Relaxed structures: C2/c Pd5B2(100) on F-43m BeTe(110)

4 cells of Pd5B2(100) on 5 of BeTe(110), with [001] along [001]; the film is strained by +3.1% and +0.5% in the plane and −1.4% along its normal. The learned potential PET-MAD placed the film on the substrate, for up to three pairs of terminations. DFT then relaxed up to 6 Å on each side of the interface, with the rest of the substrate held and the rest of the film rigid, and the same atoms of each slab alone.

The interface (32 B, 50 Be, 80 Pd and 50 Te atoms), relaxed in r2SCAN+rVV10:
212
Lattice="0 5.6448 0 -19.9575 0 0 0 0 44.8" pbc="T T F"
Te -19.952 1.301 6.973
Te -15.961 1.301 6.973
Te -11.969 1.301 6.973
Te -7.978 1.301 6.973
Te -3.986 1.301 6.973
Be -17.957 2.413 7.614
Be -13.965 2.413 7.614
Be -9.974 2.413 7.614
Be -5.982 2.413 7.614
Be -1.99 2.413 7.614
Be -19.955 0.013 9.054
Be -15.964 0.013 9.054
Be -11.972 0.013 9.054
Be -7.981 0.013 9.054
Be -3.989 0.013 9.054
Te -17.959 4.237 9.137
Te -13.968 4.237 9.137
Te -9.976 4.237 9.137
Te -5.985 4.237 9.137
Te -1.993 4.237 9.137
Te -19.956 1.399 11.101
Te -15.964 1.399 11.101
Te -11.973 1.399 11.101
Te -7.981 1.399 11.101
Te -3.99 1.399 11.101
Be -17.96 2.812 11.128
Be -13.968 2.812 11.128
Be -9.977 2.812 11.128
Be -5.985 2.812 11.128
Be -1.994 2.812 11.128
Be -15.966 0 13.098
Be -11.975 0 13.098
Be -7.983 0 13.098
Be -3.991 0 13.098
Be 0 0 13.098
Te -17.962 4.234 13.098
Te -13.97 4.234 13.098
Te -9.979 4.234 13.098
Te -5.987 4.234 13.098
Te -1.996 4.234 13.098
Te -15.966 1.411 15.094
Te -11.975 1.411 15.094
Te -7.983 1.411 15.094
Te -3.991 1.411 15.094
Te 0 1.411 15.094
Be -17.962 2.822 15.094
Be -13.97 2.822 15.094
Be -9.979 2.822 15.094
Be -5.987 2.822 15.094
Be -1.996 2.822 15.094
Be -15.966 0 17.089
Be -11.975 0 17.089
Be -7.983 0 17.089
Be -3.991 0 17.089
Be 0 0 17.089
Te -17.962 4.234 17.089
Te -13.97 4.234 17.089
Te -9.979 4.234 17.089
Te -5.987 4.234 17.089
Te -1.996 4.234 17.089
Te -15.966 1.411 19.085
Te -11.975 1.411 19.085
Te -7.983 1.411 19.085
Te -3.991 1.411 19.085
Te 0 1.411 19.085
Be -17.962 2.822 19.085
Be -13.97 2.822 19.085
Be -9.979 2.822 19.085
Be -5.987 2.822 19.085
Be -1.996 2.822 19.085
Te -5.983 4.205 21.028
Be -15.964 0.044 21.099
Be -11.977 0.013 21.105
Be -0.006 0.014 21.093
Te -9.986 4.223 21.062
Te -1.994 4.231 21.059
Te -17.962 4.284 21.059
Te -13.974 4.277 21.076
Be -7.986 5.6 21.065
Be -3.985 5.617 21.084
Be -5.989 2.596 22.834
Be -9.934 2.717 22.965
Be -2.038 2.75 22.977
Be -17.99 2.893 23.029
Te -7.983 1.283 23.092
Te -3.977 1.303 23.127
Te -11.98 1.457 23.11
Te -0.004 1.466 23.083
Te -15.967 1.569 23.061
Be -13.936 2.907 23.076
Te -5.963 4.035 24.748
Te -9.781 4.064 24.962
Te -2.123 4.125 24.979
Te -18.023 4.381 24.982
Te -13.948 4.454 25.038
Be -16.065 0.304 25.065
Be -19.924 0.264 25.206
Be -7.864 5.526 25.209
Be -4.117 5.547 25.297
Be -12.087 0.489 25.36
Pd -15.77 1.988 26.745
Pd -10.879 2.049 26.697
Pd -0.85 2.317 26.685
Pd -5.816 2.299 26.774
Pd -15.982 4.773 26.929
Pd -11.096 4.875 27.001
Pd -1.008 5.247 27.04
Pd -5.972 5.276 26.983
Pd -18.332 0.69 27.399
Pd -8.467 0.78 27.362
Pd -3.446 0.802 27.447
Pd -8.406 3.566 27.439
Pd -13.339 0.703 27.483
Pd -13.456 3.448 27.5
Pd -18.426 3.464 27.514
Pd -3.394 3.597 27.493
B -17.032 2.099 28.327
B -7.094 2.09 28.315
B -2.02 2.154 28.319
B -12.036 2.116 28.36
B -9.586 4.971 28.425
B -14.605 4.912 28.451
B -19.531 4.984 28.471
B -4.595 5.013 28.478
Pd -15.709 0.778 29.351
Pd -10.718 0.803 29.37
Pd -5.713 0.894 29.403
Pd -0.68 0.888 29.393
Pd -15.886 3.55 29.427
Pd -10.89 3.585 29.419
Pd -5.964 3.654 29.369
Pd -0.931 3.653 29.396
Pd -18.189 2.181 30.107
Pd -13.214 2.179 30.117
Pd -8.245 2.191 30.092
Pd -3.204 2.179 30.097
Pd -18.321 5.003 30.141
Pd -13.357 4.99 30.125
Pd -8.376 5.013 30.116
Pd -3.4 4.996 30.155
B -7.207 3.536 31.334
B -19.28 0.71 31.428
B -14.301 0.703 31.401
B -9.312 0.718 31.409
B -4.322 0.734 31.43
B -17.188 3.51 31.387
B -12.199 3.524 31.37
B -2.22 3.52 31.375
Pd -15.372 2.498 31.845
Pd -10.386 2.511 31.842
Pd -5.39 2.538 31.817
Pd -0.402 2.518 31.826
Pd -16.119 5.329 31.822
Pd -11.137 5.339 31.821
Pd -6.154 5.348 31.809
Pd -1.161 5.342 31.81
Pd -17.89 1.74 32.834
Pd -12.9 1.74 32.834
Pd -7.911 1.74 32.834
Pd -2.921 1.74 32.834
Pd -18.588 4.561 32.838
Pd -13.599 4.561 32.838
Pd -8.609 4.561 32.838
Pd -3.62 4.561 32.838
Pd -15.278 0.915 34.093
Pd -10.289 0.915 34.093
Pd -5.299 0.915 34.093
Pd -0.31 0.915 34.093
Pd -16.208 3.737 34.094
Pd -11.218 3.737 34.094
Pd -6.229 3.737 34.094
Pd -1.24 3.737 34.094
B -17.219 0.033 34.178
B -12.23 0.033 34.178
B -7.24 0.033 34.178
B -2.251 0.033 34.178
B -19.258 2.854 34.184
B -14.269 2.854 34.184
B -9.279 2.854 34.184
B -4.29 2.854 34.184
Pd -17.829 1.624 35.463
Pd -12.84 1.624 35.463
Pd -7.851 1.624 35.463
Pd -2.861 1.624 35.463
Pd -18.642 4.447 35.466
Pd -13.653 4.447 35.466
Pd -8.663 4.447 35.466
Pd -3.674 4.447 35.466
Pd -15.316 2.46 36.63
Pd -10.326 2.46 36.63
Pd -5.337 2.46 36.63
Pd -0.348 2.46 36.63
Pd -16.164 5.283 36.63
Pd -11.175 5.283 36.63
Pd -6.186 5.283 36.63
Pd -1.196 5.283 36.63
B -16.934 1.395 37.412
B -11.944 1.395 37.412
B -6.955 1.395 37.412
B -1.966 1.395 37.412
B -19.538 4.215 37.412
B -14.548 4.215 37.412
B -9.559 4.215 37.412
B -4.569 4.215 37.412
Pd -18.757 0.464 37.842
Pd -13.768 0.464 37.842
Pd -8.779 0.464 37.842
Pd -3.789 0.464 37.842
Pd -17.712 3.286 37.841
Pd -12.723 3.286 37.841
Pd -7.734 3.286 37.841
Pd -2.744 3.286 37.841

The strained slab of C2/c Pd5B2(100) alone (32 B and 80 Pd atoms), relaxed in r2SCAN+rVV10:
112
Lattice="0 5.6448 0 -19.9575 0 0 0 0 24" pbc="T T F"
Pd -15.628 2.141 6.526
Pd -10.638 2.14 6.526
Pd -5.649 2.139 6.527
Pd -0.658 2.14 6.527
Pd -15.834 4.963 6.527
Pd -10.845 4.962 6.527
Pd -5.856 4.962 6.528
Pd -0.866 4.963 6.528
Pd -18.199 0.73 7.114
Pd -13.211 0.73 7.113
Pd -8.221 0.729 7.114
Pd -3.232 0.729 7.115
Pd -18.251 3.552 7.115
Pd -13.262 3.552 7.114
Pd -8.273 3.551 7.115
Pd -3.284 3.551 7.115
B -16.944 2.152 7.999
B -11.955 2.152 7.998
B -6.966 2.152 7.999
B -1.976 2.152 7.998
B -19.506 4.975 7.999
B -14.516 4.975 8
B -9.528 4.975 7.999
B -4.538 4.975 7.999
Pd -15.613 0.825 9.021
Pd -10.624 0.825 9.021
Pd -5.634 0.825 9.021
Pd -0.645 0.825 9.021
Pd -15.848 3.648 9.021
Pd -10.858 3.647 9.02
Pd -5.869 3.647 9.021
Pd -0.88 3.647 9.021
Pd -18.12 2.155 9.758
Pd -13.131 2.155 9.758
Pd -8.142 2.155 9.758
Pd -3.152 2.155 9.758
Pd -18.329 4.978 9.76
Pd -13.339 4.978 9.76
Pd -8.351 4.978 9.76
Pd -3.361 4.977 9.76
B -19.279 0.701 11.016
B -14.289 0.701 11.015
B -9.3 0.7 11.016
B -4.311 0.701 11.016
B -17.168 3.522 11.014
B -12.179 3.522 11.014
B -7.19 3.522 11.014
B -2.2 3.522 11.014
Pd -15.343 2.516 11.443
Pd -10.354 2.516 11.443
Pd -5.364 2.516 11.443
Pd -0.375 2.516 11.443
Pd -16.113 5.338 11.444
Pd -11.124 5.338 11.444
Pd -6.135 5.338 11.444
Pd -1.146 5.338 11.444
Pd -17.872 1.734 12.463
Pd -12.883 1.734 12.463
Pd -7.894 1.734 12.463
Pd -2.904 1.734 12.463
Pd -18.571 4.555 12.466
Pd -13.582 4.555 12.466
Pd -8.592 4.555 12.466
Pd -3.603 4.555 12.466
Pd -15.261 0.909 13.722
Pd -10.271 0.909 13.722
Pd -5.282 0.909 13.722
Pd -0.293 0.909 13.722
Pd -16.191 3.731 13.722
Pd -11.201 3.731 13.722
Pd -6.212 3.731 13.722
Pd -1.223 3.731 13.722
B -17.202 0.027 13.806
B -12.213 0.027 13.806
B -7.223 0.027 13.806
B -2.234 0.027 13.806
B -19.241 2.848 13.813
B -14.252 2.848 13.813
B -9.262 2.848 13.813
B -4.273 2.848 13.813
Pd -17.812 1.618 15.092
Pd -12.823 1.618 15.092
Pd -7.834 1.618 15.092
Pd -2.844 1.618 15.092
Pd -18.625 4.441 15.094
Pd -13.636 4.441 15.094
Pd -8.646 4.441 15.094
Pd -3.657 4.441 15.094
Pd -15.299 2.454 16.259
Pd -10.309 2.454 16.259
Pd -5.32 2.454 16.259
Pd -0.331 2.454 16.259
Pd -16.147 5.277 16.259
Pd -11.158 5.277 16.259
Pd -6.169 5.277 16.259
Pd -1.179 5.277 16.259
B -16.917 1.389 17.041
B -11.928 1.389 17.041
B -6.938 1.389 17.041
B -1.949 1.389 17.041
B -19.521 4.21 17.04
B -14.531 4.21 17.04
B -9.542 4.21 17.04
B -4.552 4.21 17.04
Pd -18.74 0.458 17.47
Pd -13.751 0.458 17.47
Pd -8.762 0.458 17.47
Pd -3.772 0.458 17.47
Pd -17.695 3.28 17.47
Pd -12.706 3.28 17.47
Pd -7.717 3.28 17.47
Pd -2.727 3.28 17.47

The interface (32 B, 50 Be, 80 Pd and 50 Te atoms), relaxed in r2SCAN+rVV10:
212
Lattice="0 5.6448 0 -19.9575 0 0 0 0 44.8" pbc="T T F"
Te -19.952 1.301 6.709
Te -15.961 1.301 6.709
Te -11.969 1.301 6.709
Te -7.978 1.301 6.709
Te -3.986 1.301 6.709
Be -17.957 2.413 7.35
Be -13.965 2.413 7.35
Be -9.974 2.413 7.35
Be -5.982 2.413 7.35
Be -1.99 2.413 7.35
Be -19.955 0.013 8.791
Be -15.964 0.013 8.791
Be -11.972 0.013 8.791
Be -7.981 0.013 8.791
Be -3.989 0.013 8.791
Te -17.959 4.237 8.873
Te -13.968 4.237 8.873
Te -9.976 4.237 8.873
Te -5.985 4.237 8.873
Te -1.993 4.237 8.873
Te -19.956 1.399 10.838
Te -15.964 1.399 10.838
Te -11.973 1.399 10.838
Te -7.981 1.399 10.838
Te -3.99 1.399 10.838
Be -17.96 2.812 10.864
Be -13.968 2.812 10.864
Be -9.977 2.812 10.864
Be -5.985 2.812 10.864
Be -1.994 2.812 10.864
Be -15.966 0 12.834
Be -11.975 0 12.834
Be -7.983 0 12.834
Be -3.991 0 12.834
Be 0 0 12.834
Te -17.962 4.234 12.834
Te -13.97 4.234 12.834
Te -9.979 4.234 12.834
Te -5.987 4.234 12.834
Te -1.996 4.234 12.834
Te -15.966 1.411 14.83
Te -11.975 1.411 14.83
Te -7.983 1.411 14.83
Te -3.991 1.411 14.83
Te 0 1.411 14.83
Be -17.962 2.822 14.83
Be -13.97 2.822 14.83
Be -9.979 2.822 14.83
Be -5.987 2.822 14.83
Be -1.996 2.822 14.83
Be -15.966 0 16.826
Be -11.975 0 16.826
Be -7.983 0 16.826
Be -3.991 0 16.826
Be 0 0 16.826
Te -17.962 4.234 16.826
Te -13.97 4.234 16.826
Te -9.979 4.234 16.826
Te -5.987 4.234 16.826
Te -1.996 4.234 16.826
Te -15.966 1.411 18.821
Te -11.975 1.411 18.821
Te -7.983 1.411 18.821
Te -3.991 1.411 18.821
Te 0 1.411 18.821
Be -17.962 2.822 18.821
Be -13.97 2.822 18.821
Be -9.979 2.822 18.821
Be -5.987 2.822 18.821
Be -1.996 2.822 18.821
Be -15.973 0.008 20.832
Be -4.005 0.01 20.839
Be -0.013 0.038 20.84
Te -13.976 4.24 20.791
Te -5.987 4.229 20.845
Te -17.969 4.256 20.771
Te -9.974 4.252 20.794
Te -2.011 4.255 20.796
Be -11.981 5.633 20.786
Be -7.968 5.638 20.795
Be -18.045 2.716 22.629
Be -1.954 2.726 22.662
Be -13.975 2.803 22.737
Be -9.975 2.799 22.727
Te -11.962 1.429 22.764
Te -7.982 1.428 22.785
Te -0.025 1.342 22.865
Te -15.98 1.429 22.856
Te -4.008 1.414 22.88
Be -5.997 2.83 22.855
Te -18.045 4.251 24.581
Be -11.912 5.52 24.565
Be -8.097 5.532 24.591
Te -14.019 4.287 24.711
Te -9.984 4.082 24.793
Te -1.898 4.061 24.775
Be -16.031 5.621 24.861
Be -3.937 5.627 24.879
Te -5.937 4.191 24.986
Be -19.894 4.741 26.21
Pd -2.594 0.003 26.739
Pd -17.474 0.123 26.713
Pd -8.334 2.818 26.706
Pd -3.314 2.797 26.683
Pd -12.595 5.629 26.706
Pd -7.48 5.595 26.741
Pd -18.323 2.837 26.771
Pd -13.373 2.804 26.795
Pd -10.014 0.734 27.899
Pd -10.864 3.56 27.897
Pd -5.853 3.552 27.9
Pd -14.993 0.708 27.961
Pd -0.059 0.72 27.957
Pd -5.01 0.769 27.978
B -11.976 1.602 27.98
B -2.035 1.649 28.004
B -6.983 1.656 27.997
Pd -0.955 3.544 28.012
Pd -15.925 3.575 28.029
B -3.953 4.461 28.043
B -16.901 1.631 28.099
B -18.982 4.399 28.13
B -8.968 4.454 28.091
B -13.995 4.364 28.17
Pd -12.614 5.594 29.349
Pd -7.688 0.061 29.364
Pd -18.299 2.714 29.392
Pd -13.21 2.743 29.396
Pd -3.32 2.795 29.364
Pd -8.229 2.865 29.36
Pd -17.628 5.557 29.351
Pd -2.67 5.62 29.373
Pd -15.845 1.908 30.386
Pd -10.804 1.919 30.381
Pd -5.862 1.922 30.418
Pd -0.911 1.904 30.447
Pd -15.018 4.734 30.402
Pd -10.067 4.747 30.375
Pd -0.068 4.731 30.421
Pd -5.089 4.752 30.385
B -19.01 0.97 30.837
B -13.995 0.971 30.834
B -16.869 3.786 30.818
B -6.882 3.791 30.845
B -1.927 3.811 30.792
B -9.028 0.949 30.893
B -4.04 0.965 30.852
B -11.857 3.766 30.871
Pd -18.252 2.558 32.011
Pd -13.263 2.558 32.011
Pd -8.273 2.558 32.011
Pd -3.284 2.558 32.011
Pd -17.6 5.38 32.01
Pd -12.611 5.38 32.01
Pd -7.621 5.38 32.01
Pd -2.632 5.38 32.01
Pd -15.104 0.656 32.914
Pd -10.115 0.656 32.914
Pd -5.126 0.656 32.914
Pd -0.136 0.656 32.914
Pd -15.759 3.48 32.915
Pd -10.77 3.48 32.915
Pd -5.78 3.48 32.915
Pd -0.791 3.48 32.915
B -19.262 2.293 33.897
B -14.273 2.293 33.897
B -9.284 2.293 33.897
B -4.294 2.293 33.897
B -16.598 5.117 33.897
B -11.609 5.117 33.897
B -6.619 5.117 33.897
B -1.63 5.117 33.897
Pd -17.737 1.062 34.685
Pd -12.747 1.062 34.685
Pd -7.758 1.062 34.685
Pd -2.769 1.062 34.685
Pd -18.121 3.885 34.684
Pd -13.132 3.885 34.684
Pd -8.142 3.885 34.684
Pd -3.153 3.885 34.684
Pd -15.555 2.701 35.52
Pd -10.565 2.701 35.52
Pd -5.576 2.701 35.52
Pd -0.587 2.701 35.52
Pd -15.316 5.523 35.517
Pd -10.326 5.523 35.517
Pd -5.337 5.523 35.517
Pd -0.348 5.523 35.517
B -16.405 1.263 36.911
B -11.415 1.263 36.911
B -6.426 1.263 36.911
B -1.437 1.263 36.911
B -19.462 4.086 36.913
B -14.473 4.086 36.913
B -9.484 4.086 36.913
B -4.494 4.086 36.913
Pd -18.267 2.231 37.174
Pd -13.278 2.231 37.174
Pd -8.289 2.231 37.174
Pd -3.299 2.231 37.174
Pd -17.598 5.054 37.174
Pd -12.609 5.054 37.174
Pd -7.62 5.054 37.174
Pd -2.63 5.054 37.174
Pd -15.092 0.226 38.141
Pd -10.103 0.226 38.141
Pd -5.114 0.226 38.141
Pd -0.124 0.226 38.141
Pd -15.787 3.047 38.142
Pd -10.798 3.047 38.142
Pd -5.809 3.047 38.142
Pd -0.819 3.047 38.142

The strained slab of C2/c Pd5B2(100) alone (32 B and 80 Pd atoms), relaxed in r2SCAN+rVV10:
112
Lattice="0 5.6448 0 -19.9575 0 0 0 0 25.6" pbc="T T F"
Pd -18.279 2.754 7.11
Pd -13.289 2.754 7.109
Pd -8.301 2.753 7.11
Pd -3.311 2.754 7.11
Pd -17.561 5.576 7.109
Pd -12.571 5.576 7.109
Pd -7.583 5.575 7.109
Pd -2.594 5.576 7.109
B -16.932 1.619 8.31
B -11.942 1.619 8.31
B -6.954 1.619 8.31
B -1.964 1.619 8.31
B -18.908 4.443 8.312
B -13.918 4.442 8.309
B -8.929 4.442 8.312
B -3.94 4.442 8.312
Pd -15.02 0.733 8.36
Pd -10.03 0.733 8.36
Pd -5.042 0.733 8.36
Pd -0.052 0.734 8.359
Pd -15.829 3.555 8.361
Pd -10.841 3.555 8.361
Pd -5.852 3.555 8.361
Pd -0.862 3.556 8.36
Pd -18.214 2.812 9.722
Pd -13.225 2.809 9.722
Pd -8.236 2.81 9.722
Pd -3.246 2.81 9.722
Pd -17.623 5.634 9.722
Pd -12.633 5.631 9.721
Pd -7.645 5.633 9.721
Pd -2.655 5.633 9.721
Pd -15.824 1.932 10.794
Pd -10.835 1.932 10.793
Pd -5.846 1.932 10.794
Pd -0.856 1.933 10.793
Pd -15.022 4.755 10.794
Pd -10.033 4.755 10.793
Pd -5.043 4.755 10.793
Pd -0.055 4.756 10.792
B -18.97 1 11.173
B -13.979 1.001 11.171
B -8.991 1 11.173
B -4.001 1 11.172
B -16.866 3.822 11.169
B -11.877 3.822 11.169
B -6.887 3.822 11.169
B -1.898 3.822 11.17
Pd -18.242 2.588 12.364
Pd -13.252 2.588 12.364
Pd -8.263 2.588 12.364
Pd -3.273 2.588 12.364
Pd -17.59 5.41 12.363
Pd -12.601 5.41 12.363
Pd -7.611 5.41 12.363
Pd -2.622 5.41 12.363
Pd -15.094 0.686 13.267
Pd -10.105 0.686 13.267
Pd -5.115 0.686 13.267
Pd -0.126 0.686 13.267
Pd -15.749 3.51 13.268
Pd -10.759 3.51 13.268
Pd -5.77 3.51 13.268
Pd -0.781 3.51 13.268
B -16.588 5.147 14.25
B -11.598 5.147 14.25
B -6.609 5.147 14.25
B -1.62 5.147 14.25
B -19.252 2.324 14.251
B -14.263 2.324 14.251
B -9.273 2.324 14.251
B -4.284 2.324 14.251
Pd -17.727 1.093 15.039
Pd -12.737 1.093 15.039
Pd -7.748 1.093 15.039
Pd -2.758 1.093 15.039
Pd -18.111 3.916 15.037
Pd -13.121 3.916 15.037
Pd -8.132 3.916 15.037
Pd -3.143 3.916 15.037
Pd -15.544 2.731 15.873
Pd -10.555 2.731 15.873
Pd -5.566 2.731 15.873
Pd -0.576 2.731 15.873
Pd -15.306 5.553 15.871
Pd -10.316 5.553 15.871
Pd -5.327 5.553 15.871
Pd -0.337 5.553 15.871
B -16.394 1.293 17.265
B -11.405 1.293 17.265
B -6.416 1.293 17.265
B -1.426 1.293 17.265
B -19.452 4.116 17.266
B -14.463 4.116 17.266
B -9.473 4.116 17.266
B -4.484 4.116 17.266
Pd -18.257 2.261 17.527
Pd -13.268 2.261 17.527
Pd -8.278 2.261 17.527
Pd -3.289 2.261 17.527
Pd -17.588 5.084 17.527
Pd -12.598 5.084 17.527
Pd -7.609 5.084 17.527
Pd -2.62 5.084 17.527
Pd -15.082 0.256 18.494
Pd -10.093 0.256 18.494
Pd -5.103 0.256 18.494
Pd -0.114 0.256 18.494
Pd -15.777 3.077 18.495
Pd -10.788 3.077 18.495
Pd -5.798 3.077 18.495
Pd -0.809 3.077 18.495

The interface (32 B, 50 Be, 80 Pd and 50 Te atoms), relaxed in r2SCAN+rVV10:
212
Lattice="0 5.6448 0 -19.9575 0 0 0 0 44.8" pbc="T T F"
Te -19.952 1.301 6.755
Te -15.961 1.301 6.755
Te -11.969 1.301 6.755
Te -7.978 1.301 6.755
Te -3.986 1.301 6.755
Be -17.957 2.413 7.396
Be -13.965 2.413 7.396
Be -9.974 2.413 7.396
Be -5.982 2.413 7.396
Be -1.99 2.413 7.396
Be -19.955 0.013 8.836
Be -15.964 0.013 8.836
Be -11.972 0.013 8.836
Be -7.981 0.013 8.836
Be -3.989 0.013 8.836
Te -17.959 4.237 8.919
Te -13.968 4.237 8.919
Te -9.976 4.237 8.919
Te -5.985 4.237 8.919
Te -1.993 4.237 8.919
Te -19.956 1.399 10.883
Te -15.964 1.399 10.883
Te -11.973 1.399 10.883
Te -7.981 1.399 10.883
Te -3.99 1.399 10.883
Be -17.96 2.812 10.909
Be -13.968 2.812 10.909
Be -9.977 2.812 10.909
Be -5.985 2.812 10.909
Be -1.994 2.812 10.909
Be -15.966 0 12.879
Be -11.975 0 12.879
Be -7.983 0 12.879
Be -3.991 0 12.879
Be 0 0 12.879
Te -17.962 4.234 12.879
Te -13.97 4.234 12.879
Te -9.979 4.234 12.879
Te -5.987 4.234 12.879
Te -1.996 4.234 12.879
Te -15.966 1.411 14.875
Te -11.975 1.411 14.875
Te -7.983 1.411 14.875
Te -3.991 1.411 14.875
Te 0 1.411 14.875
Be -17.962 2.822 14.875
Be -13.97 2.822 14.875
Be -9.979 2.822 14.875
Be -5.987 2.822 14.875
Be -1.996 2.822 14.875
Be -15.966 0 16.871
Be -11.975 0 16.871
Be -7.983 0 16.871
Be -3.991 0 16.871
Be 0 0 16.871
Te -17.962 4.234 16.871
Te -13.97 4.234 16.871
Te -9.979 4.234 16.871
Te -5.987 4.234 16.871
Te -1.996 4.234 16.871
Te -15.966 1.411 18.867
Te -11.975 1.411 18.867
Te -7.983 1.411 18.867
Te -3.991 1.411 18.867
Te 0 1.411 18.867
Be -17.962 2.822 18.867
Be -13.97 2.822 18.867
Be -9.979 2.822 18.867
Be -5.987 2.822 18.867
Be -1.996 2.822 18.867
Te -13.966 4.226 20.849
Te -5.974 4.244 20.846
Te -1.99 4.249 20.832
Te -9.965 4.252 20.817
Be -11.969 5.63 20.836
Be -7.959 5.642 20.838
Be -3.994 0.01 20.869
Be 0.001 0.008 20.913
Te -17.966 4.222 20.851
Be -15.964 5.635 20.88
Be -1.984 2.742 22.709
Be -9.941 2.782 22.726
Te -11.929 1.403 22.816
Te -7.95 1.438 22.8
Be -17.996 2.704 22.752
Be -13.937 2.757 22.784
Be -5.986 2.845 22.828
Te -15.953 1.395 22.908
Te -4.001 1.438 22.865
Te -0.032 1.345 22.994
Be -8.005 0.015 24.718
Te -9.873 4.135 24.714
Te -1.984 4.108 24.737
Te -18.036 4.228 24.661
Te -13.926 4.248 24.74
Be -11.837 5.57 24.708
Be -3.91 0.002 24.838
Te -5.917 4.269 24.848
Be -15.972 5.593 24.899
Be -0.037 5.623 25.356
Pd -3.421 2.857 26.706
Pd -2.546 0.096 26.75
Pd -18.284 2.701 26.794
Pd -8.384 2.781 26.768
Pd -13.467 2.739 26.889
Pd -17.203 5.632 26.855
Pd -12.434 5.63 26.852
Pd -7.315 5.596 26.869
B -11.623 1.827 27.326
B -1.68 1.948 27.297
B -16.462 1.844 27.351
B -6.619 1.833 27.385
B -19.057 4.513 27.387
B -9.128 4.63 27.414
B -4.218 4.714 27.438
B -14.208 4.581 27.523
Pd -19.951 0.711 27.66
Pd -9.986 0.739 28.084
Pd -4.926 0.863 28.168
Pd -10.772 3.554 28.161
Pd -5.798 3.588 28.192
Pd -0.775 3.573 28.202
Pd -14.964 0.714 28.268
Pd -15.815 3.546 28.306
Pd -17.557 1.625 29.257
Pd -12.466 1.646 29.277
Pd -7.535 1.649 29.263
Pd -2.424 1.604 29.257
Pd -3.254 4.449 29.282
Pd -18.25 4.531 29.296
Pd -13.183 4.46 29.317
Pd -8.255 4.463 29.306
B -16.842 3.225 30.494
B -6.811 3.235 30.525
B -1.83 3.227 30.541
B -13.871 0.431 30.568
B -8.867 0.405 30.633
B -3.864 0.411 30.595
B -11.792 3.23 30.558
Pd -0.829 5.193 30.632
B -18.866 0.414 30.681
Pd -14.885 2.35 30.713
Pd -19.869 2.356 30.67
Pd -9.88 2.352 30.68
Pd -4.882 2.361 30.684
Pd -15.787 5.165 30.72
Pd -10.786 5.186 30.669
Pd -5.798 5.195 30.656
Pd -17.455 1.54 31.925
Pd -12.466 1.54 31.925
Pd -7.476 1.54 31.925
Pd -2.487 1.54 31.925
Pd -18.154 4.36 31.928
Pd -13.165 4.36 31.928
Pd -8.175 4.36 31.928
Pd -3.186 4.36 31.928
Pd -19.843 0.749 33.114
Pd -14.853 0.749 33.114
Pd -9.864 0.749 33.114
Pd -4.874 0.749 33.114
Pd -15.766 3.571 33.114
Pd -10.776 3.571 33.114
Pd -5.787 3.571 33.114
Pd -0.797 3.571 33.114
B -18.831 2.657 33.399
B -13.841 2.657 33.399
B -8.852 2.657 33.399
B -3.863 2.657 33.399
B -16.78 5.479 33.392
B -11.791 5.479 33.392
B -6.802 5.479 33.392
B -1.812 5.479 33.392
Pd -17.506 1.418 34.612
Pd -12.517 1.418 34.612
Pd -7.527 1.418 34.612
Pd -2.538 1.418 34.612
Pd -18.098 4.242 34.613
Pd -13.109 4.242 34.613
Pd -8.12 4.242 34.613
Pd -3.13 4.242 34.613
Pd -15.024 2.382 35.459
Pd -10.035 2.382 35.459
Pd -5.046 2.382 35.459
Pd -0.056 2.382 35.459
Pd -15.588 5.206 35.461
Pd -10.599 5.206 35.461
Pd -5.609 5.206 35.461
Pd -0.62 5.206 35.461
B -16.263 1.048 36.829
B -11.274 1.048 36.829
B -6.284 1.048 36.829
B -1.295 1.048 36.829
B -19.348 3.871 36.828
B -14.358 3.871 36.828
B -9.369 3.871 36.828
B -4.379 3.871 36.828
Pd -18.18 0.149 37.029
Pd -13.19 0.149 37.029
Pd -8.201 0.149 37.029
Pd -3.212 0.149 37.029
Pd -17.43 2.971 37.029
Pd -12.441 2.971 37.029
Pd -7.451 2.971 37.029
Pd -2.462 2.971 37.029
Pd -14.973 2.112 38.078
Pd -9.983 2.112 38.078
Pd -4.994 2.112 38.078
Pd -0.004 2.112 38.078
Pd -15.652 4.935 38.079
Pd -10.663 4.935 38.079
Pd -5.673 4.935 38.079
Pd -0.684 4.935 38.079
